Relaxed structures from a DFT study of Ru at the coincidence interface of Ir(111) with Ti-terminated TiN(111)

They can include metastable forms and reference structures, such as a clean host or a free molecule. Learned potentials proposed many of the starting structures, and made any amorphous part.

A periodic cell (Ir95N39RuTi52), relaxed in r2SCAN with the first 42 atoms held:
187
Lattice="10.8748 0 0 -5.4374 9.4178 0 5.4374 -3.1393 22.7769" pbc="T T T"
N 8.325 -2.415 18.509
N 11.258 -1.698 18.538
N 14.237 -1.001 18.509
N 6.295 -0.256 18.518
N 9.211 0.513 18.538
N 12.149 1.181 18.538
N 10.056 3.412 18.509
N 2.066 4.091 18.518
N 7.945 5.579 18.518
N -0.002 6.277 18.484
N 4.222 1.892 18.575
N 7.121 2.71 18.575
N 4.963 4.812 18.575
Ti 12.946 -2.128 19.702
Ti 5.066 -1.48 19.694
Ti 7.995 -0.733 19.702
Ti 10.873 -0.001 19.678
Ti 2.955 0.66 19.691
Ti 5.984 1.402 19.691
Ti 8.822 2.229 19.691
Ti 11.678 2.857 19.702
Ti 3.658 3.531 19.691
Ti 6.664 4.481 19.691
Ti 9.62 5.127 19.694
Ti 1.621 5.767 19.694
Ti 4.53 6.526 19.691
Ir 9.544 -0.803 21.832
Ir 12.232 -0.751 21.832
Ir 10.843 1.551 21.832
Ir -0.002 6.277 21.841
Ir 4.015 -0.765 21.875
Ir 6.721 -0.771 21.879
Ir 8.104 1.493 21.891
Ir 2.676 1.65 21.891
Ir 9.526 3.86 21.875
Ir 1.407 3.979 21.879
Ir 8.178 6.206 21.879
Ir 2.766 6.319 21.875
Ir 5.526 6.272 21.891
Ir 5.365 1.597 22.014
Ir 6.806 3.848 22.014
Ir 4.136 3.97 22.014
Ir -0.025 1.559 1.38
Ir 2.7 1.571 1.369
Ir 5.457 1.571 1.367
Ir 8.159 1.558 1.369
Ir -1.406 3.925 1.405
Ir 1.318 3.899 1.4
Ir 4.063 3.903 1.367
Ir 6.779 3.946 1.366
Ir 2.737 6.242 1.407
Ir -2.727 6.326 1.4
Ir -0.003 6.28 1.443
Ir 5.441 6.292 1.37
Ir 1.396 8.614 1.4
Ir 4.094 8.621 1.381
Ir -4.082 8.659 1.38
Ir -1.342 8.671 1.405
Ir 1.35 0.796 3.592
Ir 4.076 0.804 3.6
Ir 6.795 0.787 3.597
Ir 9.507 0.78 3.592
Ir -0.026 3.135 3.595
Ir 2.711 3.138 3.598
Ir 5.434 3.143 3.588
Ir 8.135 3.137 3.599
Ir -1.376 5.499 3.611
Ir 1.358 5.482 3.611
Ir 4.085 5.483 3.599
Ir 6.79 5.499 3.596
Ir 2.731 7.838 3.599
Ir -2.723 7.87 3.596
Ir 0.002 7.86 3.61
Ir 5.441 7.851 3.592
Ir 2.715 0.013 5.824
Ir 5.449 0.011 5.812
Ir 8.166 0.009 5.812
Ir 10.87 0.004 5.819
Ir 1.356 2.339 5.822
Ir 4.069 2.346 5.833
Ir 6.793 2.365 5.82
Ir 9.508 2.359 5.814
Ir -0.013 4.701 5.803
Ir 2.712 4.691 5.812
Ir 5.423 4.71 5.82
Ir 8.133 4.724 5.813
Ir -1.372 7.081 5.801
Ir 1.364 7.063 5.801
Ir 4.074 7.063 5.816
Ir 6.78 7.08 5.813
Ir 6.832 -0.779 8.002
Ir 9.524 -0.8 8.043
Ir 12.243 -0.751 8.043
Ir 4.103 -0.744 8.011
Ru 2.729 1.577 8.04
Ir 5.442 1.586 8.029
Ir 8.143 1.588 8.041
Ir 10.855 1.573 8.042
Ir 1.338 3.885 8.006
Ir 4.065 3.897 8.031
Ir 6.769 3.941 8.03
Ir 9.47 3.948 8.01
Ir 2.715 6.236 8.008
Ir -0.009 6.285 7.967
Ir 5.423 6.27 8.041
Ir 8.127 6.321 8.004
Ir 1.289 5.455 10.172
Ir -1.38 5.575 10.173
Ir 0.059 7.83 10.169
Ir 1.325 0.809 10.342
Ir 4.139 0.778 10.296
Ir 6.849 0.768 10.308
Ir 9.51 0.756 10.35
Ir -0.093 3.149 10.293
Ir 2.663 3.105 10.302
Ir 5.431 3.143 10.348
Ir 8.126 3.214 10.304
Ir 4.018 5.445 10.304
Ir 6.774 5.561 10.311
Ir 2.747 7.775 10.288
Ir -2.676 7.931 10.295
Ir 5.46 7.874 10.353
Ti 4.891 -1.419 12.496
Ti 7.919 -0.667 12.495
Ti 10.872 -0.009 12.507
Ti 2.876 0.727 12.481
Ti 5.805 1.474 12.491
Ti 8.8 2.123 12.482
Ti 0.9 2.882 12.496
Ti 3.814 3.641 12.49
Ti 6.691 4.284 12.492
Ti 9.648 4.93 12.494
Ti 1.778 5.874 12.495
Ti 4.635 6.549 12.483
Ti 7.49 7.181 12.494
N 9.597 -1.188 13.645
N 12.535 -0.52 13.645
N 10.486 1.691 13.646
N 0.473 4.597 13.612
N -1.687 6.7 13.612
N 1.215 7.517 13.608
N 4.576 0.247 13.661
N 7.508 0.995 13.675
N 2.546 2.409 13.674
N 5.436 3.135 13.7
N 8.365 3.833 13.666
N 3.37 5.319 13.668
N 6.255 5.999 13.676
Ti 6.262 -0.237 14.842
Ti 2.103 4.105 14.845
Ti 7.944 5.536 14.844
Ti -0.001 6.272 14.809
Ti 11.277 -1.702 14.868
Ti 3.33 -0.982 14.853
Ti 9.201 0.496 14.867
Ti 12.141 1.194 14.867
Ti 4.187 1.921 14.859
Ti 7.112 2.662 14.859
Ti 10.052 3.369 14.855
Ti 5.01 4.823 14.86
Ti 2.926 7.017 14.853
N 12.956 -2.189 16.087
N 5.014 -1.456 16.073
N 7.939 -0.714 16.085
N 10.873 -0.004 16.092
N 2.933 0.707 16.098
N 5.857 1.449 16.11
N 8.79 2.182 16.098
N 11.725 2.893 16.086
N 3.765 3.613 16.111
N 6.686 4.343 16.111
N 9.624 5.067 16.074
N 1.67 5.796 16.074
N 4.584 6.517 16.099
Ti 6.684 -1.928 17.324
Ti 9.605 -1.2 17.317
Ti 12.545 -0.502 17.317
Ti 4.609 0.23 17.341
Ti 7.542 0.975 17.33
Ti 10.47 1.694 17.316
Ti 2.509 2.394 17.331
Ti 8.366 3.875 17.341
Ti 0.425 4.587 17.325
Ti 3.333 5.305 17.34
Ti 6.256 6.042 17.331
Ti 9.197 6.749 17.326
Ti 5.436 3.137 17.377

A periodic cell (Ir95N39RuTi52), relaxed in r2SCAN with the first 42 atoms held:
187
Lattice="10.8748 0 0 -5.4374 9.4178 0 5.4374 -3.1393 22.7769" pbc="T T T"
N 8.325 -2.415 18.509
N 11.258 -1.698 18.538
N 14.237 -1.001 18.509
N 6.295 -0.256 18.518
N 9.211 0.513 18.538
N 12.149 1.181 18.538
N 10.056 3.412 18.509
N 2.066 4.091 18.518
N 7.945 5.579 18.518
N -0.002 6.277 18.484
N 4.222 1.892 18.575
N 7.121 2.71 18.575
N 4.963 4.812 18.575
Ti 12.946 -2.128 19.702
Ti 5.066 -1.48 19.694
Ti 7.995 -0.733 19.702
Ti 10.873 -0.001 19.678
Ti 2.955 0.66 19.691
Ti 5.984 1.402 19.691
Ti 8.822 2.229 19.691
Ti 11.678 2.857 19.702
Ti 3.658 3.531 19.691
Ti 6.664 4.481 19.691
Ti 9.62 5.127 19.694
Ti 1.621 5.767 19.694
Ti 4.53 6.526 19.691
Ir 9.544 -0.803 21.832
Ir 12.232 -0.751 21.832
Ir 10.843 1.551 21.832
Ir -0.002 6.277 21.841
Ir 4.015 -0.765 21.875
Ir 6.721 -0.771 21.879
Ir 8.104 1.493 21.891
Ir 2.676 1.65 21.891
Ir 9.526 3.86 21.875
Ir 1.407 3.979 21.879
Ir 8.178 6.206 21.879
Ir 2.766 6.319 21.875
Ir 5.526 6.272 21.891
Ir 5.365 1.597 22.014
Ir 6.806 3.848 22.014
Ir 4.136 3.97 22.014
Ir -0.027 1.561 1.38
Ir 2.7 1.572 1.367
Ir 5.457 1.572 1.366
Ir 8.159 1.559 1.368
Ir -1.407 3.926 1.406
Ir 1.317 3.9 1.4
Ir 4.063 3.903 1.367
Ir 6.779 3.946 1.367
Ir 2.737 6.244 1.407
Ir -2.727 6.327 1.401
Ir -0.004 6.281 1.443
Ir 5.441 6.294 1.37
Ir 1.396 8.614 1.4
Ir 4.094 8.623 1.382
Ir -4.082 8.66 1.38
Ir -1.343 8.672 1.406
Ir 1.351 0.798 3.586
Ir 4.076 0.805 3.598
Ir 6.794 0.789 3.591
Ir 9.506 0.781 3.593
Ir -0.025 3.135 3.6
Ir 2.711 3.141 3.596
Ir 5.432 3.143 3.593
Ir 8.135 3.138 3.6
Ir -1.377 5.501 3.611
Ir 1.359 5.486 3.611
Ir 4.085 5.484 3.593
Ir 6.789 5.501 3.597
Ir 2.731 7.84 3.601
Ir -2.724 7.874 3.6
Ir 0.003 7.862 3.61
Ir 5.439 7.852 3.593
Ir 2.712 0.01 5.815
Ir 5.452 0.015 5.811
Ir 8.171 0.008 5.82
Ir 10.863 0.004 5.827
Ir 1.349 2.344 5.813
Ir 4.076 2.353 5.822
Ir 6.795 2.366 5.819
Ir 9.505 2.361 5.816
Ir -0.014 4.706 5.803
Ir 2.713 4.697 5.811
Ir 5.422 4.718 5.82
Ir 8.131 4.727 5.813
Ir -1.371 7.084 5.802
Ir 1.365 7.068 5.801
Ir 4.073 7.076 5.827
Ir 6.777 7.083 5.813
Ir 6.843 -0.777 8.004
Ru 9.521 -0.798 8.038
Ir 12.227 -0.756 8.042
Ir 4.107 -0.749 8.01
Ir 2.724 1.578 8.043
Ir 5.454 1.588 8.03
Ir 8.147 1.582 8.041
Ir 10.838 1.568 8.043
Ir 1.33 3.897 8.005
Ir 4.07 3.91 8.03
Ir 6.77 3.945 8.03
Ir 9.467 3.952 8.011
Ir 2.717 6.249 8.007
Ir -0.011 6.288 7.967
Ir 5.416 6.285 8.041
Ir 8.123 6.324 8.005
Ir 1.287 5.463 10.17
Ir -1.383 5.579 10.175
Ir 0.058 7.835 10.168
Ir 4.141 0.782 10.306
Ir 6.852 0.773 10.308
Ir 9.508 0.759 10.335
Ir 2.659 3.113 10.31
Ir 5.431 3.15 10.347
Ir -0.097 3.155 10.293
Ir 8.125 3.219 10.305
Ir 4.014 5.452 10.304
Ir 6.77 5.566 10.313
Ir 2.747 7.782 10.277
Ir -2.679 7.935 10.295
Ir 5.457 7.878 10.341
Ir 1.319 0.812 10.355
Ti 4.893 -1.419 12.496
Ti 7.919 -0.668 12.493
Ti 10.874 -0.009 12.507
Ti 2.877 0.722 12.485
Ti 5.804 1.472 12.492
Ti 8.797 2.122 12.481
Ti 0.901 2.879 12.495
Ti 3.814 3.639 12.492
Ti 6.692 4.282 12.492
Ti 9.649 4.928 12.493
Ti 1.779 5.867 12.495
Ti 4.637 6.548 12.482
Ti 7.493 7.178 12.494
N 9.597 -1.19 13.644
N 12.534 -0.523 13.646
N 10.485 1.689 13.645
N 0.474 4.595 13.611
N -1.686 6.699 13.613
N 1.216 7.514 13.606
N 4.577 0.245 13.664
N 7.508 0.992 13.674
N 2.546 2.406 13.674
N 5.437 3.133 13.7
N 8.366 3.83 13.666
N 3.372 5.317 13.668
N 6.256 5.997 13.677
Ti 6.263 -0.24 14.842
Ti 2.103 4.103 14.846
Ti 7.944 5.534 14.844
Ti 0 6.271 14.808
Ti 11.277 -1.703 14.867
Ti 3.33 -0.984 14.854
Ti 9.201 0.494 14.866
Ti 12.141 1.192 14.868
Ti 4.188 1.919 14.861
Ti 7.112 2.66 14.859
Ti 10.053 3.367 14.854
Ti 5.011 4.822 14.86
Ti 2.926 7.015 14.851
N 12.956 -2.19 16.087
N 5.015 -1.458 16.073
N 7.939 -0.716 16.085
N 10.873 -0.005 16.092
N 2.933 0.706 16.098
N 5.858 1.448 16.111
N 8.791 2.181 16.098
N 11.725 2.892 16.086
N 3.766 3.613 16.111
N 6.686 4.342 16.111
N 9.624 5.066 16.074
N 1.67 5.796 16.073
N 4.584 6.516 16.098
Ti 6.684 -1.929 17.324
Ti 9.605 -1.201 17.316
Ti 12.545 -0.503 17.317
Ti 4.609 0.229 17.341
Ti 7.542 0.975 17.33
Ti 10.47 1.694 17.316
Ti 2.509 2.393 17.331
Ti 8.366 3.874 17.341
Ti 0.425 4.587 17.325
Ti 3.333 5.305 17.34
Ti 6.257 6.041 17.331
Ti 9.198 6.748 17.326
Ti 5.436 3.137 17.378

A periodic cell (Ir95N39RuTi52), relaxed in r2SCAN with the first 42 atoms held:
187
Lattice="10.8748 0 0 -5.4374 9.4178 0 5.4374 -3.1393 22.7769" pbc="T T T"
N 8.325 -2.415 18.509
N 11.258 -1.698 18.538
N 14.237 -1.001 18.509
N 6.295 -0.256 18.518
N 9.211 0.513 18.538
N 12.149 1.181 18.538
N 10.056 3.412 18.509
N 2.066 4.091 18.518
N 7.945 5.579 18.518
N -0.002 6.277 18.484
N 4.222 1.892 18.575
N 7.121 2.71 18.575
N 4.963 4.812 18.575
Ti 12.946 -2.128 19.702
Ti 5.066 -1.48 19.694
Ti 7.995 -0.733 19.702
Ti 10.873 -0.001 19.678
Ti 2.955 0.66 19.691
Ti 5.984 1.402 19.691
Ti 8.822 2.229 19.691
Ti 11.678 2.857 19.702
Ti 3.658 3.531 19.691
Ti 6.664 4.481 19.691
Ti 9.62 5.127 19.694
Ti 1.621 5.767 19.694
Ti 4.53 6.526 19.691
Ir 9.544 -0.803 21.832
Ir 12.232 -0.751 21.832
Ir 10.843 1.551 21.832
Ir -0.002 6.277 21.841
Ir 4.015 -0.765 21.875
Ir 6.721 -0.771 21.879
Ir 8.104 1.493 21.891
Ir 2.676 1.65 21.891
Ir 9.526 3.86 21.875
Ir 1.407 3.979 21.879
Ir 8.178 6.206 21.879
Ir 2.766 6.319 21.875
Ir 5.526 6.272 21.891
Ir 5.365 1.597 22.014
Ir 6.806 3.848 22.014
Ir 4.136 3.97 22.014
Ir -0.023 1.563 1.38
Ir 2.703 1.574 1.368
Ir 5.46 1.574 1.367
Ir 8.162 1.561 1.368
Ir -1.404 3.927 1.406
Ir 1.32 3.902 1.4
Ir 4.066 3.906 1.368
Ir 6.781 3.948 1.367
Ir 2.739 6.246 1.406
Ir -2.724 6.329 1.403
Ir 0 6.283 1.443
Ir 5.443 6.295 1.369
Ir 1.399 8.617 1.4
Ir 4.097 8.625 1.381
Ir -4.079 8.663 1.379
Ir -1.339 8.675 1.405
Ir 1.354 0.801 3.591
Ir 4.081 0.809 3.599
Ir 6.8 0.792 3.597
Ir 9.511 0.785 3.592
Ir -0.02 3.139 3.601
Ir 2.715 3.144 3.597
Ir 5.436 3.147 3.594
Ir 8.139 3.143 3.6
Ir -1.372 5.505 3.609
Ir 1.363 5.489 3.61
Ir 4.089 5.49 3.599
Ir 6.795 5.505 3.594
Ir 2.735 7.843 3.599
Ir -2.718 7.877 3.597
Ir 0.008 7.865 3.609
Ir 5.445 7.856 3.592
Ir 2.721 0.012 5.811
Ir 5.455 0.019 5.812
Ir 8.172 0.016 5.811
Ir 10.876 0.012 5.819
Ir 1.357 2.351 5.815
Ir 4.082 2.358 5.823
Ir 6.8 2.373 5.82
Ir 9.512 2.367 5.816
Ir -0.009 4.713 5.801
Ir 2.718 4.698 5.812
Ir 5.431 4.72 5.817
Ir 8.139 4.733 5.813
Ir -1.365 7.087 5.801
Ir 1.371 7.071 5.801
Ir 4.08 7.07 5.815
Ir 6.785 7.086 5.813
Ir 6.841 -0.768 8.004
Ir 9.531 -0.79 8.044
Ir 4.114 -0.741 8.013
Ir 12.246 -0.748 8.044
Ir 5.461 1.593 8.032
Ir 8.151 1.598 8.043
Ir 10.85 1.583 8.045
Ir 1.342 3.9 8.014
Ir 4.073 3.909 8.044
Ir 6.777 3.95 8.03
Ir 9.477 3.96 8.012
Ir 2.723 6.248 8.007
Ir -0.003 6.296 7.968
Ir 5.429 6.278 8.042
Ir 8.133 6.329 8.006
Ir 2.734 1.59 8.057
Ir 1.3 5.471 10.165
Ir -1.37 5.59 10.178
Ir 0.068 7.846 10.173
Ir 4.141 0.8 10.31
Ir 6.86 0.784 10.31
Ir 9.52 0.77 10.35
Ru 2.671 3.13 10.265
Ir -0.075 3.167 10.293
Ir 5.44 3.156 10.344
Ir 8.136 3.229 10.309
Ir 4.024 5.455 10.303
Ir 6.782 5.572 10.313
Ir 2.758 7.787 10.287
Ir -2.67 7.943 10.301
Ir 1.339 0.834 10.361
Ir 5.47 7.887 10.356
Ti 4.889 -1.426 12.498
Ti 7.911 -0.673 12.495
Ti 10.869 -0.014 12.51
Ti 2.874 0.715 12.486
Ti 5.8 1.469 12.49
Ti 8.792 2.117 12.481
Ti 0.894 2.871 12.5
Ti 3.802 3.627 12.47
Ti 6.688 4.28 12.491
Ti 9.642 4.922 12.493
Ti 1.777 5.858 12.493
Ti 4.632 6.546 12.484
Ti 7.488 7.177 12.494
N 9.592 -1.193 13.646
N 12.53 -0.527 13.649
N 10.481 1.686 13.649
N 0.47 4.591 13.61
N -1.69 6.693 13.614
N 1.213 7.509 13.608
N 4.574 0.24 13.665
N 7.504 0.99 13.676
N 2.543 2.402 13.673
N 5.43 3.131 13.694
N 8.36 3.828 13.668
N 3.369 5.313 13.665
N 6.251 5.995 13.675
Ti 6.259 -0.242 14.842
Ti 2.101 4.099 14.845
Ti 7.94 5.532 14.845
Ti -0.003 6.267 14.808
Ti 11.273 -1.706 14.87
Ti 3.327 -0.987 14.857
Ti 9.198 0.492 14.867
Ti 12.138 1.189 14.869
Ti 4.185 1.917 14.859
Ti 7.108 2.658 14.859
Ti 10.049 3.365 14.855
Ti 5.005 4.817 14.856
Ti 2.922 7.013 14.852
N 12.954 -2.192 16.087
N 5.013 -1.46 16.073
N 7.937 -0.718 16.086
N 10.871 -0.006 16.093
N 2.931 0.705 16.099
N 5.855 1.447 16.11
N 8.788 2.179 16.099
N 11.723 2.891 16.086
N 3.764 3.611 16.109
N 6.683 4.341 16.111
N 9.622 5.064 16.074
N 1.668 5.793 16.073
N 4.582 6.513 16.098
Ti 6.684 -1.93 17.324
Ti 9.604 -1.202 17.317
Ti 12.544 -0.503 17.317
Ti 4.609 0.229 17.341
Ti 7.54 0.974 17.33
Ti 10.469 1.693 17.316
Ti 2.508 2.393 17.33
Ti 8.365 3.873 17.341
Ti 0.425 4.585 17.325
Ti 3.332 5.304 17.339
Ti 6.255 6.04 17.331
Ti 9.197 6.748 17.326
Ti 5.435 3.136 17.376

A slab (Ir96N39RuTi52, net moment 5.5 μB), relaxed in r2SCAN with the first 42 atoms held:
188
Lattice="10.8748 0 0 -5.4374 9.4178 0 0 0 33.45" pbc="T T F"
N 9.21 0.513 12.511
N 1.273 1.18 12.511
N 4.221 1.892 12.548
N 7.12 2.71 12.548
N -0.82 3.412 12.482
N 2.065 4.091 12.491
N 4.962 4.812 12.548
N -2.931 5.579 12.491
N -0.003 6.277 12.458
N 2.887 7.002 12.482
N 5.82 7.72 12.511
N -2.076 8.417 12.482
N 0.857 9.162 12.491
Ti 2.953 0.66 13.664
Ti 5.983 1.402 13.664
Ti 8.821 2.228 13.664
Ti 0.802 2.857 13.676
Ti 3.657 3.531 13.664
Ti 6.663 4.481 13.664
Ti -1.256 5.127 13.667
Ti 1.619 5.767 13.667
Ti 4.529 6.525 13.664
Ti -3.367 7.29 13.676
Ti -0.372 7.937 13.667
Ti 2.556 8.684 13.676
Ti 5.435 9.417 13.651
Ir -0.034 1.551 15.805
Ir -1.351 3.859 15.848
Ir -0.003 6.277 15.814
Ir 2.764 6.319 15.848
Ir 4.106 8.614 15.805
Ir -4.081 8.667 15.805
Ir -1.423 8.653 15.848
Ir 8.103 1.493 15.865
Ir 2.675 1.649 15.865
Ir 1.406 3.979 15.853
Ir -2.698 6.206 15.853
Ir 5.525 6.271 15.865
Ir 1.283 8.647 15.853
Ir 5.364 1.596 15.988
Ir 6.804 3.847 15.988
Ir 4.135 3.97 15.988
Ru 5.854 7.726 4.731
Ti 2.917 0.715 6.492
Ti 5.851 1.448 6.504
Ti 8.78 2.159 6.502
Ti 0.831 2.87 6.499
Ti 3.772 3.627 6.507
Ti 6.683 4.355 6.499
Ti -1.279 5.081 6.5
Ti 1.694 5.806 6.5
Ti 4.669 6.588 6.469
Ti -3.448 7.27 6.468
Ti -0.435 7.974 6.502
Ti 2.518 8.691 6.492
Ti 5.459 9.319 6.465
N 4.598 0.242 7.609
N 7.525 0.967 7.608
N -0.429 1.704 7.604
N 2.511 2.407 7.601
N 5.436 3.138 7.612
N 8.356 3.863 7.603
N 0.417 4.585 7.584
N 3.335 5.294 7.608
N 6.267 6.031 7.648
N -1.66 6.76 7.603
N 1.255 7.49 7.598
N 4.175 8.212 7.644
N -3.766 8.933 7.645
Ti 9.201 0.501 8.818
Ti 1.245 1.216 8.817
Ti 4.181 1.93 8.823
Ti 7.107 2.662 8.823
Ti -0.85 3.399 8.812
Ti 2.075 4.082 8.81
Ti 4.998 4.817 8.829
Ti -2.919 5.559 8.817
Ti 0.016 6.274 8.805
Ti 2.919 6.983 8.819
Ti -2.078 8.443 8.818
Ti 0.84 9.174 8.812
Ti 5.848 7.724 8.875
N 10.87 0.005 10.071
N 2.928 0.715 10.062
N 5.856 1.452 10.073
N 8.781 2.185 10.064
N 0.836 2.894 10.058
N 3.759 3.611 10.073
N 6.682 4.348 10.072
N -1.256 5.072 10.053
N 1.67 5.788 10.053
N 4.584 6.513 10.074
N -3.349 7.237 10.067
N -0.416 7.967 10.052
N 2.508 8.699 10.056
Ti 4.613 0.235 11.317
Ti 7.541 0.977 11.312
Ti -0.407 1.692 11.289
Ti 2.513 2.392 11.312
Ti 8.359 3.875 11.318
Ti 0.423 4.585 11.307
Ti 3.331 5.304 11.311
Ti 6.25 6.04 11.311
Ti -1.683 6.753 11.304
Ti 1.247 7.495 11.309
Ti 4.165 8.219 11.296
Ti -3.764 8.92 11.296
Ti 5.436 3.137 11.351
Ir 1.344 0.803 18.115
Ir 9.502 0.763 18.115
Ir 0.006 3.152 18.119
Ir -1.343 5.479 18.135
Ir 1.357 5.517 18.135
Ir -2.714 7.833 18.119
Ir -0.025 7.837 18.136
Ir 2.699 7.848 18.119
Ir 5.457 7.848 18.115
Ir 4.033 0.782 18.156
Ir 6.756 0.759 18.151
Ir 5.434 3.138 18.193
Ir 8.176 3.103 18.156
Ir 2.713 3.184 18.151
Ir 4.094 5.53 18.155
Ir 6.833 5.472 18.151
Ir 8.152 0 20.343
Ir -1.349 2.342 20.345
Ir 1.36 2.354 20.343
Ir 0.008 4.705 20.345
Ir -1.369 7.055 20.345
Ir 1.355 7.072 20.345
Ir 4.08 7.079 20.345
Ir 6.795 7.06 20.343
Ir -2.737 9.412 20.345
Ir 5.435 9.417 20.334
Ir 6.797 2.344 20.364
Ir 4.068 2.356 20.364
Ir -2.708 4.693 20.354
Ir 2.724 4.726 20.354
Ir 5.443 4.714 20.364
Ir -0.021 9.413 20.354
Ir -0.001 1.566 22.577
Ir 2.713 1.566 22.578
Ir 5.435 1.566 22.578
Ir 8.159 1.566 22.578
Ir -1.358 3.921 22.571
Ir 1.357 3.922 22.57
Ir 4.074 3.925 22.578
Ir 6.797 3.923 22.578
Ir -2.721 6.278 22.57
Ir -0.002 6.277 22.564
Ir 2.717 6.281 22.571
Ir 5.435 6.282 22.578
Ir -4.083 8.632 22.577
Ir -1.365 8.631 22.571
Ir 1.358 8.632 22.57
Ir 4.078 8.634 22.577
Ir 1.357 0.782 24.786
Ir 4.075 0.782 24.783
Ir 6.795 0.783 24.783
Ir 9.515 0.783 24.787
Ir 0.001 3.138 24.782
Ir 2.717 3.139 24.782
Ir 5.436 3.138 24.784
Ir 8.157 3.137 24.783
Ir -1.359 5.491 24.78
Ir 1.358 5.495 24.779
Ir 4.076 5.495 24.783
Ir 6.796 5.493 24.783
Ir -2.721 7.845 24.782
Ir -0.004 7.846 24.779
Ir 2.716 7.849 24.783
Ir 5.435 7.848 24.787
Ir 8.154 0.001 26.956
Ir -1.359 2.353 26.956
Ir 1.361 2.353 26.956
Ir 4.077 2.352 26.954
Ir 6.796 2.354 26.954
Ir 0.001 4.707 26.952
Ir 2.719 4.708 26.953
Ir 5.436 4.707 26.954
Ir 8.156 4.706 26.953
Ir -1.361 7.06 26.952
Ir 1.358 7.063 26.952
Ir 4.076 7.063 26.956
Ir 6.795 7.06 26.956
Ir -2.72 9.415 26.956
Ir -0.002 9.417 26.953
Ir 5.436 9.417 26.958
